Relaxed surfaces of KTiO4H3 (P213)

Miller indices refer to the conventional cell with roughly a = 7.8 Å. A slab's termination, or an adsorbate's site, needn't be the most stable one. Unless it was free, the lattice is the bulk crystal's, which may come from another functional.

A (110) slab (24 H, 8 K, 32 O and 8 Ti atoms), relaxed in r2SCAN:
72
Lattice="7.8825 0 0 0 11.1475 0 0 0 28.0022" pbc="T T F"
H 0.589 1.543 8.155
H 1.909 6.41 8.188
O 0.631 0.785 8.743
O 2.057 5.931 9.007
O 5.74 10.78 9.742
K 3.11 0.186 9.762
O 7.185 4.787 9.829
H 5.684 9.806 9.894
H 7.053 3.818 10.028
K 4.53 5.39 9.989
Ti 7.21 0.695 10.106
Ti 0.655 5.927 10.277
O 6.648 2.298 10.411
H 6.852 7.812 10.386
O 5.301 8.149 10.434
O 7.831 7.584 10.458
H 5.098 2.522 10.715
O 4.131 2.68 10.943
O 0.241 0.125 11.585
O 1.424 5.477 11.788
O 3.114 9.501 11.814
H 1.117 0.455 11.941
Ti 4.494 8.283 11.957
H 2.898 6.269 12.142
H 2.991 10.4 12.209
O 3.797 6.612 12.365
O 2.547 0.825 12.519
Ti 3.523 2.29 12.638
H 2.078 4.333 12.641
K 0.566 8.864 12.815
K 7.565 2.758 13.069
O 2.444 3.631 13.261
H 1.075 6.024 13.291
O 5.686 8.786 13.277
O 4.909 1.961 13.793
H 1.986 0.112 13.928
H 5.927 8.248 14.074
O 0.968 6.4 14.209
H 5.016 2.337 14.711
O 6.385 4.73 14.741
O 1.745 10.722 14.725
K 3.624 5.602 14.934
K 4.507 10.644 15.187
H 6.019 4.027 15.361
Ti 7.464 6.071 15.364
O 6.489 7.536 15.483
O 7.739 1.749 15.637
H 6.932 9.108 15.793
H 6.839 2.092 15.86
Ti 0.553 0.077 16.045
H 5.058 7.906 16.061
O 5.365 2.883 16.214
O 7.055 10.007 16.188
O 4.183 8.235 16.417
O 0.19 5.681 17.059
H 1.157 5.839 17.287
O 3.889 0.777 17.544
O 1.36 0.211 17.568
H 2.91 0.549 17.616
O 2.707 6.062 17.591
Ti 4.597 2.433 17.725
Ti 3.269 7.665 17.897
K 0.589 2.97 18.013
H 3.112 4.543 17.974
H 1.743 9.702 18.108
O 3.244 3.573 18.173
K 7.052 8.174 18.24
O 1.799 8.728 18.26
O 5.998 2.429 18.996
O 4.573 7.576 19.259
H 5.85 1.95 19.814
H 4.53 6.818 19.847

A (201) slab (36 H, 12 K, 48 O and 12 Ti atoms), relaxed in r2SCAN with the first 48 atoms held:
108
Lattice="7.8825 0 0 0 17.6257 0 0 0 27.9493" pbc="T T F"
O 4.054 11.402 11.602
O 1.503 14.773 11.585
H 1.84 3.028 11.675
H 5.021 5.401 11.682
O 5.445 0.768 11.841
H 6.042 7.38 11.784
O 1.504 2.757 12.583
H 2.101 13.771 12.64
H 5.781 0.497 12.749
H 1.079 15.75 12.742
O 5.444 6.378 12.839
O 0.113 9.749 12.822
O 7.77 5.28 12.947
H 6.836 5.654 12.951
H 1.046 9.976 13.119
K 4.333 2.999 13.269
Ti 3.46 11.693 13.308
O 2.437 13.207 13.402
O 0.915 16.435 13.46
O 3.026 7.824 13.561
K 7.491 12.513 13.619
Ti 0.481 3.74 13.738
H 2.862 8.809 13.678
O 2.438 10.321 13.766
O 6.379 0.254 14.184
Ti 4.422 6.835 14.211
H 6.803 1.767 14.271
K 3.549 15.688 14.33
O 6.967 2.752 14.388
O 4.856 11.766 14.489
O 6.378 14.994 14.547
Ti 7.402 16.508 14.641
K 0.392 7.576 14.681
H 4.987 0.6 14.83
H 2.895 4.922 14.998
O 3.828 5.296 15.002
O 4.054 0.827 15.127
O 1.503 4.197 15.11
H 1.84 10.078 15.2
H 5.021 12.451 15.207
H 6.042 14.43 15.309
O 5.445 7.818 15.366
O 1.504 9.807 16.108
H 2.101 3.196 16.165
H 1.079 5.175 16.268
H 5.781 7.548 16.274
O 0.113 16.799 16.347
O 5.444 13.428 16.364
H 3.94 3.388 7.592
H 1.551 14.079 7.957
O 4.19 4.169 8.09
H 2.604 6.793 8.739
O 1.622 13.757 8.859
H 1.099 10.165 9.354
H 6.198 16.407 9.438
O 5.213 16.677 9.395
O 2.603 6.336 9.584
Ti 3.507 4.664 9.718
O 7.652 15.989 9.667
O 1.024 9.425 9.965
O 2.974 0.911 10.109
H 2.814 1.88 10.088
K 4.236 13.927 10.066
Ti 0.428 14.485 10.147
O 2.313 3.56 10.275
K 7.771 5.511 10.267
H 6.801 12.4 10.585
O 6.872 13.38 10.634
O 6.348 10.753 10.682
Ti 4.321 17.473 10.737
O 4.899 4.755 10.922
K 3.551 8.706 10.943
O 6.451 7.873 11.01
Ti 7.402 9.469 11.104
K 0.486 0.394 11.211
H 4.985 11.189 11.265
H 2.682 15.602 11.586
O 3.587 16.115 11.673
O 7.529 12.086 16.276
H 6.624 12.599 16.363
K 4.427 10.181 16.739
H 1.044 17.013 16.684
Ti 3.461 1.106 16.845
O 2.509 2.702 16.94
K 7.493 1.87 17.006
O 0.958 5.82 17.027
Ti 0.379 10.728 17.213
O 2.931 14.821 17.316
O 2.407 17.448 17.267
H 2.86 15.801 17.364
K 3.83 5.065 17.682
O 6.254 7.016 17.674
O 6.915 9.664 17.84
Ti 4.37 13.716 17.803
H 6.755 8.696 17.861
K 0.294 14.274 17.884
O 4.965 1.151 17.984
Ti 7.448 5.911 18.231
O 3.71 12.212 18.282
O 6.545 4.239 18.365
H 2.256 11.794 18.512
H 5.04 0.411 18.595
O 1.272 11.524 18.555
O 5.563 14.444 19.09
H 6.545 3.782 19.21
O 0.249 6.407 19.859
H 5.492 14.122 19.992
H 7.881 7.187 20.358

A (210) slab (36 H, 12 K, 48 O and 12 Ti atoms), relaxed in r2SCAN with the first 58 atoms held:
108
Lattice="7.8825 0 0 0 17.6257 0 0 0 29.6525" pbc="T T F"
O 7.77 5.016 12.237
O 5.445 12.646 12.17
O 6.378 8.303 12.296
O 0.915 10.108 12.29
O 2.438 15.609 12.391
H 6.836 5.313 12.464
K 3.549 8.988 12.538
H 6.042 7.395 12.566
H 5.781 11.885 12.734
O 5.444 5.96 12.81
Ti 3.46 16.981 12.849
O 1.503 2.853 13.318
Ti 7.402 9.458 13.279
H 1.84 14.554 13.393
H 2.101 1.418 13.561
K 7.491 17.45 13.589
H 2.895 3.5 13.663
O 6.379 10.83 13.736
O 2.437 0.51 13.832
O 4.856 16.331 13.837
O 3.828 3.796 13.89
O 1.504 13.792 13.957
Ti 4.422 5.503 14.181
O 3.026 6.683 14.254
H 4.987 10.718 14.46
H 6.803 11.987 14.713
K 4.333 13.575 14.651
H 1.079 2.94 14.83
O 0.113 8.667 14.818
O 4.054 10.721 14.834
H 5.021 16.448 14.822
H 2.862 7.401 14.939
K 0.392 5.814 15.002
H 1.046 8.67 15.192
O 6.967 12.705 15.398
Ti 0.481 13.886 15.471
O 5.445 5.596 15.695
O 6.378 1.252 15.821
O 0.915 3.057 15.815
O 7.77 15.592 15.762
O 2.438 8.559 15.917
H 6.836 15.889 15.989
H 6.042 0.344 16.091
K 3.549 1.938 16.063
H 5.781 4.835 16.259
O 5.444 16.535 16.335
Ti 3.46 9.93 16.374
Ti 7.402 2.408 16.804
O 1.503 13.428 16.843
H 1.84 7.503 16.918
K 7.491 10.4 17.115
H 2.101 11.994 17.086
H 2.895 14.075 17.188
O 6.379 3.779 17.261
O 4.856 9.281 17.362
O 2.437 11.086 17.357
O 3.828 14.372 17.415
O 1.504 6.742 17.482
H 0.864 0.107 8.332
O 0.826 16.847 8.701
H 5.83 14.383 9.091
O 5.967 15.381 9.053
O 5.349 12.905 9.341
K 3.308 15.847 9.364
H 4.215 10.196 9.662
H 1.707 4.093 9.785
Ti 7.228 16.455 9.805
O 6.4 0.288 10.24
O 3.851 10.621 10.443
O 1.891 3.512 10.527
Ti 4.397 12.43 10.65
O 2.868 13.525 10.77
H 4.98 0.186 10.907
H 6.903 1.447 11.006
O 4.057 0.176 11.317
O 0.058 15.676 11.32
K 4.486 2.987 11.412
H 1.049 9.92 11.357
H 2.79 14.227 11.459
O 7.123 2.242 11.612
K 0.22 12.955 11.602
H 0.99 15.718 11.678
Ti 0.601 3.403 11.901
Ti 4.542 15.985 17.752
H 4.931 3.67 17.975
O 3.181 17.146 18.041
K 4.161 6.434 18.051
H 6.731 5.161 18.194
K 0.544 16.402 18.24
O 0.116 1.587 18.335
O 3.999 3.713 18.332
H 4.99 9.468 18.296
H 2.961 0.316 18.647
H 1.038 1.577 18.745
O 6.809 5.863 18.883
Ti 0.456 6.959 19.003
O 5.832 15.877 19.125
O 7.793 8.767 19.209
O 2.458 1.474 19.412
Ti 3.286 2.934 19.848
H 5.648 15.296 19.868
H 0.274 9.193 19.991
K 7.249 3.541 20.288
O 1.407 6.483 20.311
O 2.026 4.008 20.6
H 1.889 5.006 20.562
O 4.767 2.541 20.951
H 4.805 1.656 21.321
